Relaxed structures from a DFT study of the reaction SiH3CH3(g) → SiH2CH3* + H* (dissociative adsorption) at the two atoms of one dimer (bare Si and bare Si) on clean Si(001)-2×1, with one Sn atom in the nearest like top site that isn't bonded to the site

They can include metastable forms and reference structures, such as a clean host or a free molecule. Learned potentials proposed many of the starting structures, and made any amorphous part.

A slab (CH38Si112Sn), relaxed in r2SCAN+rVV10 with the first 64 atoms held:
152
Lattice="15.3748 0 0 0 15.3748 0 0 0 27.5" pbc="T T F"
H 1.922 0.789 6
H 5.766 0.789 6
H 9.609 0.789 6
H 13.453 0.789 6
H 1.922 3.055 6
H 5.766 3.055 6
H 9.609 3.055 6
H 13.453 3.055 6
H 1.922 4.633 6
H 5.766 4.633 6
H 9.609 4.633 6
H 13.453 4.633 6
H 1.922 6.899 6
H 5.766 6.899 6
H 9.609 6.899 6
H 13.453 6.899 6
H 1.922 8.476 6
H 5.766 8.476 6
H 9.609 8.476 6
H 13.453 8.476 6
H 1.922 10.742 6
H 5.766 10.742 6
H 9.609 10.742 6
H 13.453 10.742 6
H 1.922 12.32 6
H 5.766 12.32 6
H 9.609 12.32 6
H 13.453 12.32 6
H 1.922 14.586 6
H 5.766 14.586 6
H 9.609 14.586 6
H 13.453 14.586 6
Si 1.922 1.922 6.968
Si 5.766 1.922 6.968
Si 9.609 1.922 6.968
Si 13.453 1.922 6.968
Si 1.922 5.766 6.968
Si 5.766 5.766 6.968
Si 9.609 5.766 6.968
Si 13.453 5.766 6.968
Si 1.922 9.609 6.968
Si 5.766 9.609 6.968
Si 9.609 9.609 6.968
Si 13.453 9.609 6.968
Si 1.922 13.453 6.968
Si 5.766 13.453 6.968
Si 9.609 13.453 6.968
Si 13.453 13.453 6.968
Si 0 1.922 8.327
Si 3.844 1.922 8.327
Si 7.687 1.922 8.327
Si 11.531 1.922 8.327
Si 0 5.766 8.327
Si 3.844 5.766 8.327
Si 7.687 5.766 8.327
Si 11.531 5.766 8.327
Si 0 9.609 8.327
Si 3.844 9.609 8.327
Si 7.687 9.609 8.327
Si 11.531 9.609 8.327
Si 0 13.453 8.327
Si 3.844 13.453 8.327
Si 7.687 13.453 8.327
Si 11.531 13.453 8.327
Si 7.676 0 9.689
Si 11.585 0.001 9.688
Si 3.867 3.844 9.686
Si 7.628 3.844 9.683
Si 11.549 3.844 9.683
Si 15.314 3.844 9.678
Si 3.906 7.69 9.678
Si 7.677 7.687 9.69
Si 11.586 7.686 9.689
Si 15.359 7.689 9.682
Si 3.858 11.531 9.684
Si 7.621 11.531 9.681
Si 11.543 11.531 9.686
Si 15.308 11.531 9.681
Si 3.907 15.372 9.678
Si 15.36 15.373 9.682
Si 1.894 3.844 10.935
Si 9.584 3.845 10.94
Si 1.954 7.689 10.939
Si 1.888 11.531 10.939
Si 9.573 11.532 10.942
Si 1.954 15.373 10.938
Si 9.636 0.017 10.967
Si 9.637 7.668 10.97
Si 5.743 3.843 11.145
Si 13.43 3.844 11.133
Si 5.79 7.693 11.132
Si 13.483 7.694 11.133
Si 5.733 11.532 11.14
Si 13.422 11.532 11.14
Si 5.79 15.368 11.132
Si 13.483 15.368 11.132
Si 1.925 1.923 12.262
Si 9.605 1.948 12.289
Si 9.61 5.737 12.297
Si 1.926 5.765 12.263
Si 1.923 9.61 12.267
Si 9.604 9.61 12.275
Si 1.923 13.453 12.268
Si 9.606 13.453 12.278
Si 5.77 1.907 12.537
Si 13.46 1.915 12.528
Si 5.77 5.779 12.538
Si 13.462 5.773 12.532
Si 5.766 9.612 12.547
Si 13.452 9.612 12.548
Si 5.768 13.45 12.55
Si 13.451 13.451 12.55
Si 3.744 1.811 13.794
Si 11.435 1.83 13.765
Si 0.105 2.02 13.789
Si 7.779 1.979 13.807
Si 0.107 5.657 13.791
Si 7.777 5.702 13.809
Si 3.744 5.876 13.795
Si 11.441 5.86 13.778
Si 3.739 9.505 13.802
Si 11.427 9.516 13.805
Si 0.105 9.714 13.801
Si 7.785 9.743 13.815
Si 0.105 13.341 13.802
Si 7.788 13.322 13.819
Si 3.74 13.559 13.803
Si 11.429 13.561 13.812
Si 2.869 3.843 14.53
Si 0.991 7.685 14.53
Si 8.674 7.718 14.489
Si 2.855 11.532 14.541
Si 10.534 11.538 14.55
Si 8.686 15.344 14.495
Si 0.992 15.369 14.531
Si 10.79 3.843 14.772
Si 10.905 0.023 15.235
Si 0.637 3.835 15.243
Si 10.891 7.683 15.226
Si 3.215 0.001 15.257
Si 3.214 7.686 15.256
Si 0.629 11.528 15.261
Si 8.308 11.531 15.288
Sn 8.24 3.84 15.69
H 11.875 3.755 16.135
H 14.089 5.516 17.068
H 12.583 6.367 17.486
Si 12.306 3.927 17.624
C 13.228 5.524 17.74
H 13.118 2.71 17.842
H 11.041 3.884 18.386
H 13.596 5.658 18.76

A slab (CH38Si112Sn), relaxed in r2SCAN+rVV10 with the first 64 atoms held:
152
Lattice="15.3748 0 0 0 15.3748 0 0 0 27.5" pbc="T T F"
H 1.922 0.789 6
H 5.766 0.789 6
H 9.609 0.789 6
H 13.453 0.789 6
H 1.922 3.055 6
H 5.766 3.055 6
H 9.609 3.055 6
H 13.453 3.055 6
H 1.922 4.633 6
H 5.766 4.633 6
H 9.609 4.633 6
H 13.453 4.633 6
H 1.922 6.899 6
H 5.766 6.899 6
H 9.609 6.899 6
H 13.453 6.899 6
H 1.922 8.476 6
H 5.766 8.476 6
H 9.609 8.476 6
H 13.453 8.476 6
H 1.922 10.742 6
H 5.766 10.742 6
H 9.609 10.742 6
H 13.453 10.742 6
H 1.922 12.32 6
H 5.766 12.32 6
H 9.609 12.32 6
H 13.453 12.32 6
H 1.922 14.586 6
H 5.766 14.586 6
H 9.609 14.586 6
H 13.453 14.586 6
Si 1.922 1.922 6.968
Si 5.766 1.922 6.968
Si 9.609 1.922 6.968
Si 13.453 1.922 6.968
Si 1.922 5.766 6.968
Si 5.766 5.766 6.968
Si 9.609 5.766 6.968
Si 13.453 5.766 6.968
Si 1.922 9.609 6.968
Si 5.766 9.609 6.968
Si 9.609 9.609 6.968
Si 13.453 9.609 6.968
Si 1.922 13.453 6.968
Si 5.766 13.453 6.968
Si 9.609 13.453 6.968
Si 13.453 13.453 6.968
Si 0 1.922 8.327
Si 3.844 1.922 8.327
Si 7.687 1.922 8.327
Si 11.531 1.922 8.327
Si 0 5.766 8.327
Si 3.844 5.766 8.327
Si 7.687 5.766 8.327
Si 11.531 5.766 8.327
Si 0 9.609 8.327
Si 3.844 9.609 8.327
Si 7.687 9.609 8.327
Si 11.531 9.609 8.327
Si 0 13.453 8.327
Si 3.844 13.453 8.327
Si 7.687 13.453 8.327
Si 11.531 13.453 8.327
Si 7.677 0 9.689
Si 11.586 0.001 9.689
Si 3.867 3.844 9.686
Si 7.628 3.844 9.682
Si 11.55 3.844 9.683
Si 15.314 3.844 9.679
Si 3.906 7.69 9.677
Si 7.677 7.687 9.689
Si 11.585 7.686 9.689
Si 15.358 7.689 9.683
Si 3.857 11.531 9.684
Si 7.621 11.531 9.68
Si 11.544 11.531 9.686
Si 15.309 11.531 9.682
Si 3.907 15.372 9.677
Si 15.359 15.373 9.682
Si 1.894 3.843 10.935
Si 9.584 3.844 10.94
Si 1.953 7.688 10.938
Si 1.888 11.531 10.941
Si 9.573 11.532 10.941
Si 1.954 15.373 10.938
Si 9.637 0.017 10.968
Si 9.636 7.668 10.969
Si 5.743 3.843 11.144
Si 13.431 3.844 11.135
Si 5.79 7.693 11.13
Si 13.482 7.693 11.136
Si 5.733 11.532 11.138
Si 13.423 11.532 11.141
Si 5.791 15.368 11.13
Si 13.483 15.368 11.134
Si 1.926 1.922 12.262
Si 9.608 1.949 12.291
Si 9.609 5.738 12.295
Si 1.925 5.764 12.263
Si 1.923 9.608 12.267
Si 9.604 9.611 12.274
Si 1.924 13.453 12.267
Si 9.606 13.452 12.277
Si 5.77 1.906 12.535
Si 13.463 1.915 12.532
Si 5.768 5.78 12.535
Si 13.461 5.771 12.537
Si 5.767 9.612 12.545
Si 13.453 9.612 12.549
Si 5.768 13.451 12.547
Si 13.452 13.451 12.552
Si 3.746 1.809 13.793
Si 11.437 1.83 13.769
Si 0.109 2.024 13.792
Si 7.778 1.978 13.804
Si 0.109 5.657 13.795
Si 7.775 5.706 13.805
Si 3.744 5.876 13.793
Si 11.435 5.858 13.779
Si 3.742 9.502 13.801
Si 11.427 9.519 13.805
Si 0.107 9.714 13.803
Si 7.784 9.744 13.812
Si 0.107 13.344 13.803
Si 7.786 13.322 13.816
Si 3.742 13.56 13.801
Si 11.428 13.559 13.813
Si 2.871 3.842 14.526
Si 0.994 7.685 14.532
Si 8.675 7.72 14.487
Si 2.863 11.531 14.538
Si 8.686 15.343 14.494
Si 0.995 15.372 14.532
Si 10.529 11.538 14.551
Si 10.782 3.841 14.778
Si 10.903 0.02 15.235
Si 0.643 3.839 15.247
Si 10.892 7.686 15.223
Si 3.219 0.001 15.258
Si 3.217 7.685 15.256
Si 0.638 11.529 15.256
Si 8.301 11.531 15.287
Sn 8.227 3.84 15.682
H 11.715 3.633 16.231
H 13.284 5.458 16.545
Si 12.478 4.481 17.304
H 13.316 3.425 17.913
H 10.593 5.935 17.904
C 11.211 5.209 18.434
H 10.569 4.434 18.855
H 11.713 5.726 19.255

A slab (CH38Si112Sn), relaxed in r2SCAN+rVV10 with the first 64 atoms held:
152
Lattice="15.3748 0 0 0 15.3748 0 0 0 27.5" pbc="T T F"
H 1.922 0.789 6
H 5.766 0.789 6
H 9.609 0.789 6
H 13.453 0.789 6
H 1.922 3.055 6
H 5.766 3.055 6
H 9.609 3.055 6
H 13.453 3.055 6
H 1.922 4.633 6
H 5.766 4.633 6
H 9.609 4.633 6
H 13.453 4.633 6
H 1.922 6.899 6
H 5.766 6.899 6
H 9.609 6.899 6
H 13.453 6.899 6
H 1.922 8.476 6
H 5.766 8.476 6
H 9.609 8.476 6
H 13.453 8.476 6
H 1.922 10.742 6
H 5.766 10.742 6
H 9.609 10.742 6
H 13.453 10.742 6
H 1.922 12.32 6
H 5.766 12.32 6
H 9.609 12.32 6
H 13.453 12.32 6
H 1.922 14.586 6
H 5.766 14.586 6
H 9.609 14.586 6
H 13.453 14.586 6
Si 1.922 1.922 6.968
Si 5.766 1.922 6.968
Si 9.609 1.922 6.968
Si 13.453 1.922 6.968
Si 1.922 5.766 6.968
Si 5.766 5.766 6.968
Si 9.609 5.766 6.968
Si 13.453 5.766 6.968
Si 1.922 9.609 6.968
Si 5.766 9.609 6.968
Si 9.609 9.609 6.968
Si 13.453 9.609 6.968
Si 1.922 13.453 6.968
Si 5.766 13.453 6.968
Si 9.609 13.453 6.968
Si 13.453 13.453 6.968
Si 0 1.922 8.327
Si 3.844 1.922 8.327
Si 7.687 1.922 8.327
Si 11.531 1.922 8.327
Si 0 5.766 8.327
Si 3.844 5.766 8.327
Si 7.687 5.766 8.327
Si 11.531 5.766 8.327
Si 0 9.609 8.327
Si 3.844 9.609 8.327
Si 7.687 9.609 8.327
Si 11.531 9.609 8.327
Si 0 13.453 8.327
Si 3.844 13.453 8.327
Si 7.687 13.453 8.327
Si 11.531 13.453 8.327
Si 7.677 0.003 9.691
Si 11.585 0.002 9.689
Si 3.865 3.844 9.686
Si 7.629 3.845 9.687
Si 11.548 3.843 9.685
Si 15.313 3.844 9.679
Si 3.906 7.69 9.675
Si 7.678 7.684 9.691
Si 11.589 7.684 9.686
Si 15.36 7.689 9.681
Si 3.859 11.531 9.684
Si 7.623 11.531 9.682
Si 11.548 11.533 9.682
Si 15.309 11.531 9.682
Si 3.905 15.371 9.676
Si 15.358 15.373 9.682
Si 1.892 3.843 10.937
Si 9.585 3.851 10.949
Si 1.954 7.689 10.936
Si 1.889 11.53 10.94
Si 9.581 11.536 10.936
Si 1.953 15.373 10.936
Si 9.638 0.024 10.973
Si 9.644 7.669 10.966
Si 5.74 3.843 11.145
Si 13.428 3.844 11.134
Si 5.787 7.693 11.128
Si 13.484 7.693 11.132
Si 5.734 11.527 11.14
Si 13.423 11.531 11.14
Si 5.787 15.365 11.129
Si 13.482 15.37 11.134
Si 1.922 1.921 12.262
Si 9.597 1.957 12.306
Si 9.599 5.741 12.308
Si 1.921 5.767 12.262
Si 1.921 9.608 12.269
Si 9.61 9.616 12.258
Si 1.92 13.453 12.265
Si 9.601 13.455 12.275
Si 5.755 1.903 12.533
Si 13.462 1.917 12.532
Si 5.76 5.781 12.537
Si 13.455 5.772 12.531
Si 5.767 9.606 12.547
Si 13.445 9.61 12.545
Si 5.763 13.448 12.547
Si 13.45 13.452 12.548
Si 3.737 1.808 13.796
Si 11.452 1.837 13.801
Si 0.107 2.025 13.795
Si 7.755 1.968 13.809
Si 0.101 5.656 13.79
Si 7.769 5.709 13.797
Si 3.736 5.874 13.795
Si 11.451 5.881 13.81
Si 3.739 9.499 13.803
Si 11.419 9.494 13.801
Si 0.099 9.716 13.798
Si 7.811 9.716 13.771
Si 0.104 13.345 13.801
Si 7.78 13.313 13.814
Si 3.736 13.558 13.8
Si 11.423 13.556 13.805
Si 2.856 3.841 14.525
Si 0.977 7.685 14.529
Si 2.853 11.528 14.534
Si 10.541 11.523 14.53
Si 8.667 15.336 14.502
Si 0.993 15.372 14.532
Si 10.661 3.86 14.617
Si 8.603 7.708 14.663
Si 10.886 0.009 15.237
Si 0.631 3.842 15.249
Si 3.2 7.683 15.256
Si 10.921 7.691 15.295
Si 0.629 11.528 15.257
Si 8.315 11.505 15.253
Si 3.217 15.372 15.261
Sn 8.202 3.845 15.663
H 7.944 7.597 16.301
H 6.017 9.059 16.415
Si 6.869 8.192 17.254
H 6.147 6.975 17.688
H 8.379 9.891 18.17
C 7.801 9.068 18.59
H 8.476 8.386 19.108
H 7.099 9.479 19.319
